Computed properties of BeHg4S5 (I-4)

BeHg4S5 was derived from BeCd4S5 (I-4; itself a constructed crystal) by replacing Cd by Hg.

Method
HSE06: hybrid DFT (VASP), gave the structure
G0W0@PBEsol: many-body GW (VASP), at the HSE06 geometry
r2SCAN: meta-GGA DFT (VASP), relaxed for itself

Computing times, on virtual CPUs of a shared Intel Xeon server
Method | k-points | One run
HSE06 (VASP) | 3×3×3 | 5.9 min on 8 CPUs
r2SCAN (VASP) | 5×5×5 | 4.1 min on 1 CPU
G0W0@PBEsol (VASP) | 3×3×3 | 16 min on 16 CPUs
evGW0@r2SCAN (VASP) | 2×2×2 | 11 min on 16 CPUs
One run is the wall time to compute the 10-atom cell from scratch, at fixed geometry with those k-points, plus any analysis of its bands, orbitals and charges, which differs between methods. Semilocal runs correct the energies, forces and stresses of HSE06 (VASP) for a coarse k-mesh, and a single run's time leaves them out.

The G0W0@PBEsol gap is rough, as its basis and k-mesh aren't fully converged. Spin-orbit coupling is left out of the properties listed below, though the crystal holds Hg. The formation energy's elemental references include the S8 molecule. The HSE06 k-mesh is coarse, which can put its gap about 0.05 eV off.

Properties
Property | Method and value
Band gap (eV) | HSE06 gives 1.21, G0W0@PBEsol gives 0.75, r2SCAN gives 0.60
Formation energy (eV/atom) | HSE06 gives −0.378, r2SCAN gives −0.379
Volume per atom (Å³) | HSE06 gives 23.06, r2SCAN gives 23.16
Harmonic-mean electron mass (m_e) | r2SCAN gives 0.080

In HSE06 the gap is direct; the valence edge is mainly S p and Hg d; the conduction edge is mainly Hg s and S s. The self-consistent evGW0@r2SCAN in the program VASP gives a band gap of 0.98 eV. PBEsol in the program Quantum ESPRESSO disagrees on the band gap, giving 0.20 eV.

Stability
At 0 K, the machine-learned potential SevenNet-0 finds no imaginary vibration in a supercell of 80 atoms.

Structure
The crystal is tetragonal (I-4). Its primitive cell in POSCAR format:
BeHg4S5
1.0
-4.4906 4.4906 2.8587
4.4906 -4.4906 2.8587
4.4906 4.4906 -2.8587
Be S Hg
1 5 4
Direct
0 0 0
0.75 0.25 0.5
0.2942 0.0342 0.9059
0.6118 0.7058 0.74
0.1283 0.3882 0.0941
0.9658 0.8717 0.26
0.6023 0.7882 0.3921
0.7897 0.3977 0.1859
0.3962 0.2103 0.6079
0.2118 0.6038 0.8141